Relaxed surfaces of Zr3C2N (P-3m1)

Miller indices refer to the conventional cell with roughly a = 3.3 Å, c = 8.1 Å. A slab's termination, or an adsorbate's site, needn't be the most stable one. Unless it was free, the lattice is the bulk crystal's, which may come from another functional.

A (10-12) slab (10 C, 5 N and 15 Zr atoms), relaxed in r2SCAN:
30
Lattice="3.3039 0 0 0 9.9171 0 0 0 24.4002" pbc="T T F"
C 1.652 4.943 7.513
N 1.652 1.639 7.593
Zr 0 3.323 7.627
Zr 0 6.61 7.613
C 1.652 8.324 7.572
Zr 0 9.914 7.674
N 0 0.009 9.808
C 0 3.281 9.81
C 0 6.646 9.848
Zr 1.652 1.697 9.908
Zr 1.652 4.966 9.896
Zr 1.652 8.228 9.899
Zr 0 0.031 12.205
C 1.652 1.624 12.188
Zr 0 3.313 12.2
C 1.652 5.002 12.212
Zr 0 6.594 12.195
N 1.652 8.271 12.2
Zr 1.652 1.66 14.505
Zr 1.652 4.929 14.493
Zr 1.652 8.314 14.501
C 0 3.345 14.59
N 0 6.617 14.593
C 0 9.897 14.552
Zr 0 6.629 16.726
Zr 0 0.015 16.787
Zr 0 3.303 16.773
N 1.652 4.987 16.808
C 1.652 8.219 16.828
C 1.652 1.682 16.887

A (10-13) slab (24 C, 12 N and 36 Zr atoms), relaxed in r2SCAN:
72
Lattice="6.6079 0 0 1.652 11.8019 0 0 0 26.782" pbc="T T F"
N 6.611 3.147 7.643
Zr 1.547 4.518 7.902
Zr 5.062 4.515 7.908
C 3.306 6.06 8.106
C 6.608 6.048 8.184
Zr 1.662 7.673 8.595
Zr 4.947 7.675 8.59
C 3.303 9.304 8.891
C 6.61 9.311 8.872
Zr 1.652 10.837 9.292
Zr 4.956 10.837 9.304
N 1.676 0.637 9.525
N 4.933 0.634 9.542
Zr 6.608 2.302 9.593
Zr 3.303 2.22 9.862
C 1.658 3.902 10.037
C 4.951 3.901 10.034
Zr 3.303 5.525 10.441
Zr 6.609 5.565 10.499
C 1.653 7.215 10.776
C 4.954 7.212 10.779
Zr 3.304 8.752 11.148
Zr 6.61 8.766 11.153
N 1.649 10.435 11.39
N 4.959 10.418 11.397
Zr 1.627 0.276 11.817
Zr 4.984 0.283 11.816
C 3.303 1.835 12.012
C 6.609 1.832 12.049
Zr 1.635 3.466 12.375
Zr 4.971 3.468 12.384
C 3.308 5.117 12.734
C 6.604 5.11 12.745
Zr 1.655 6.686 13.044
Zr 4.954 6.686 13.048
N 3.307 8.337 13.394
N 6.605 8.338 13.388
Zr 1.649 9.99 13.738
Zr 4.958 9.989 13.734
C 3.308 11.565 14.037
C 6.604 11.559 14.048
Zr 3.289 1.406 14.398
Zr 6.625 1.408 14.407
C 1.651 3.042 14.733
C 4.956 3.038 14.77
Zr 3.276 4.591 14.966
Zr 6.633 4.598 14.965
N 1.655 6.241 15.392
N 4.952 6.257 15.385
Zr 3.302 7.91 15.629
Zr 6.608 7.924 15.634
C 1.651 9.46 16.006
C 4.957 9.464 16.003
Zr 3.303 11.11 16.283
Zr 6.608 11.15 16.341
C 3.309 0.973 16.748
C 6.602 0.972 16.745
Zr 4.957 2.654 16.92
Zr 1.652 2.572 17.189
N 3.326 4.24 17.24
N 6.584 4.237 17.257
Zr 1.651 5.839 17.49
Zr 4.955 5.839 17.478
C 3.302 7.365 17.91
C 6.608 7.372 17.891
Zr 1.642 9.003 18.187
Zr 4.965 9.001 18.192
C 3.303 10.627 18.598
C 6.606 10.615 18.676
Zr 0.105 0.356 18.88
Zr 3.198 0.359 18.874
N 1.649 1.727 19.139
